Relaxed point defects in Ag2SnTe2Se (Cmc21)

Each is one defect in a periodic cell, named by the atoms that it adds and removes. Nearby atoms may have rearranged, and its site needn't be the most stable one. Unless it was free, the lattice is the bulk crystal's, which may come from another functional.

One interstitial Cu atom (Ag16CuSe8Sn8Te16, charge -1), loosely relaxed in r2SCAN+rVV10:
49
Lattice="0 -7.6246 7.2447 0 -7.6246 -7.2447 13.4554 0 0" pbc="T T T"
Se 6.723 -6.369 -4.881
Te 8.879 -9.85 -4.777
Se 0.01 -10.234 -4.607
Te 4.619 -9.828 -4.609
Te 2.23 -6.364 -4.545
Te 11.215 -6.4 -4.5
Ag 8.805 -5.189 -3.805
Ag 4.653 -5.309 -3.672
Sn 13.449 -5.06 -3.693
Ag 11.31 -9.063 -3.608
Ag 2.121 -8.995 -3.611
Sn 6.824 -8.484 -3.195
Te 8.998 -12.761 -0.963
Te 4.445 -12.747 -0.954
Se 13.442 -12.725 -0.993
Te 8.94 -5.289 -1.028
Se 0.001 -5.067 -1.014
Te 2.236 -8.974 -0.893
Te 11.163 -8.978 -0.888
Te 4.511 -5.212 -0.924
Te 2.28 -1.392 -0.866
Te 11.181 -1.395 -0.831
Ag 8.696 -2.651 -0.294
Sn 6.716 -14.104 -0.234
Ag 2.148 -14.016 -0.052
Sn 13.43 -10.257 -0.08
Ag 4.756 -2.568 -0.114
Ag 11.289 -14.013 -0.007
Ag 2.136 -6.342 -0.036
Ag 11.323 -6.341 -0.045
Sn 0.011 -2.626 -0.039
Sn 6.731 -6.421 0.12
Ag 9.017 -10.317 0.243
Se 6.682 -8.971 0.211
Ag 4.359 -10.304 0.256
Se 13.454 -10.231 2.592
Te 2.286 -6.254 2.705
Te 11.214 -6.271 2.697
Se 6.778 -6.152 2.741
Cu 6.759 -3.589 2.918
Te 4.321 -10.242 3.009
Te 9.128 -10.117 2.995
Sn 6.69 -8.844 3.074
Ag 2.025 -8.81 3.647
Sn 0.017 -5.038 3.581
Ag 4.519 -4.818 3.561
Ag 9.049 -4.756 3.558
Ag 11.495 -8.805 3.705
Se 6.706 -8.812 5.921

One interstitial Cu atom (Ag16CuSe8Sn8Te16, atomic moments summing to 0.7 μB), loosely relaxed in r2SCAN+rVV10:
49
Lattice="0 -7.6246 7.2447 0 -7.6246 -7.2447 13.4554 0 0" pbc="T T T"
Se 0.001 -10.244 -4.61
Te 8.951 -10.152 -4.51
Te 4.545 -10.038 -4.54
Te 2.234 -6.378 -4.507
Te 11.22 -6.359 -4.49
Se 6.799 -6.342 -4.264
Sn 13.437 -5.018 -3.663
Ag 2.139 -9.073 -3.618
Ag 11.32 -8.984 -3.647
Sn 6.777 -8.814 -3.545
Ag 8.963 -5.03 -3.527
Ag 4.637 -5.156 -3.431
Se 6.777 -1.296 -1.185
Te 4.639 -12.883 -1.025
Se 0.042 -12.727 -0.972
Se 0.027 -5.077 -0.997
Te 9.012 -12.876 -0.948
Te 2.286 -9.001 -0.891
Te 11.228 -8.984 -0.909
Se 6.758 -8.936 -0.89
Te 9.04 -5.225 -0.799
Te 2.312 -1.434 -0.843
Te 11.181 -1.376 -0.829
Te 4.435 -5.179 -0.72
Ag 2.194 -14.037 -0.103
Sn 0.012 -10.27 -0.075
Ag 8.908 -10.299 -0.092
Ag 11.357 -13.986 0.011
Ag 4.643 -10.253 -0.03
Sn 6.742 -6.458 -0.021
Ag 2.062 -6.429 0.031
Ag 11.428 -6.408 0.027
Sn 0.002 -2.634 -0.037
Ag 8.768 -2.586 -0.019
Ag 4.785 -2.525 -0.038
Sn 6.846 -14.236 0.152
Cu 3.704 -12.356 1.344
Te 9.113 -10.16 2.627
Se 13.409 -10.22 2.604
Se 6.703 -6.57 2.624
Te 4.314 -10.2 2.741
Te 2.251 -6.343 2.768
Te 11.191 -6.298 2.753
Ag 4.622 -5.065 3.373
Sn 6.757 -9.089 3.46
Ag 8.758 -5.161 3.573
Sn 13.453 -5.055 3.598
Ag 1.98 -8.927 3.689
Ag 11.351 -8.884 3.687

One interstitial Cu atom (Ag32CuSe16Sn16Te32, charge +1), relaxed in r2SCAN+rVV10:
97
Lattice="0 -15.2491 0 -13.4554 -7.6246 0 0 -7.6246 -14.4894" pbc="T T T"
Ag -11.369 -29.212 -14.472
Ag -11.416 -21.595 -14.456
Ag -4.66 -17.779 -14.483
Ag -4.64 -25.409 -14.447
Se -0.023 -17.829 -11.899
Se -6.752 -14.005 -11.876
Te -9.054 -25.247 -11.764
Se -6.72 -21.65 -11.846
Te -2.288 -21.508 -11.764
Te -9.001 -17.708 -11.753
Te -4.467 -17.726 -11.752
Te -2.275 -13.897 -11.779
Se -0.044 -10.187 -11.844
Te -11.208 -21.534 -11.726
Te -11.236 -14.004 -11.732
Te -4.474 -10.14 -11.709
Ag -8.92 -12.643 -11.164
Sn -6.735 -24.105 -10.904
Ag -8.821 -20.324 -10.914
Ag -4.642 -20.323 -10.852
Sn -0.009 -20.273 -10.939
Sn -6.729 -16.457 -10.924
Ag -2.097 -16.496 -10.91
Ag -4.647 -12.762 -10.856
Sn -0.02 -12.639 -10.914
Ag -2.132 -8.854 -10.884
Ag -11.459 -24.129 -10.833
Ag -11.379 -16.612 -10.806
Te -8.901 -12.8 -8.27
Se -13.448 -12.671 -8.26
Te -8.998 -20.409 -8.171
Se -13.43 -20.292 -8.245
Te -2.27 -16.566 -8.169
Se -6.688 -16.512 -8.247
Se -6.735 -8.881 -8.221
Te -11.187 -24.212 -8.115
Te -4.458 -20.413 -8.119
Te -11.185 -16.582 -8.082
Te -4.421 -12.779 -8.124
Te -2.269 -8.939 -8.138
Sn -6.734 -21.655 -7.312
Ag -8.793 -17.804 -7.311
Sn -0.016 -17.834 -7.335
Sn -6.656 -14.071 -7.293
Ag -2.045 -13.973 -7.258
Ag -11.342 -13.948 -7.272
Ag -4.616 -10.156 -7.271
Sn -0.016 -10.214 -7.302
Ag -2.071 -6.332 -7.251
Ag -11.344 -21.588 -7.244
Ag -4.589 -17.789 -7.24
Ag -8.816 -10.158 -7.208
Cu -9.717 -12.313 -5.878
Se -0.058 -2.551 -4.653
Te -8.946 -17.733 -4.564
Se -6.724 -14.042 -4.614
Se -0.033 -10.207 -4.625
Se -6.76 -6.428 -4.638
Te -11.186 -21.524 -4.51
Te -4.467 -17.791 -4.501
Te -11.197 -13.935 -4.47
Te -2.269 -13.906 -4.522
Te -4.453 -10.155 -4.531
Te -2.255 -6.283 -4.514
Te -9.103 -10.11 -4.421
Sn -0.006 -12.657 -3.664
Sn -6.713 -8.886 -3.718
Sn -0.028 -4.963 -3.651
Ag -8.819 -20.319 -3.631
Ag -11.318 -16.686 -3.644
Sn -6.702 -16.492 -3.643
Ag -2.16 -16.507 -3.632
Ag -4.641 -12.752 -3.604
Ag -2.118 -8.891 -3.639
Ag -11.509 -8.841 -3.573
Ag -4.658 -5.163 -3.623
Ag -8.732 -12.754 -3.467
Se -6.733 -16.513 -0.972
Se -0.002 -12.683 -0.992
Se -6.718 -8.863 -1.037
Se -0.016 -5.033 -0.983
Te -9.016 -20.393 -0.892
Te -11.213 -16.561 -0.906
Te -2.296 -16.582 -0.883
Te -4.477 -12.773 -0.87
Te -11.203 -8.963 -0.853
Te -2.299 -8.965 -0.896
Te -4.477 -5.143 -0.882
Te -9.01 -12.769 -0.775
Sn -0.022 -10.213 -0.086
Sn -6.743 -6.405 -0.075
Ag -8.863 -17.784 -0.02
Sn -6.721 -14.054 -0.028
Ag -2.103 -13.974 -0.019
Ag -8.793 -10.111 -0.009
Ag -2.107 -6.353 -0.036
Sn -0.027 -2.572 -0.029
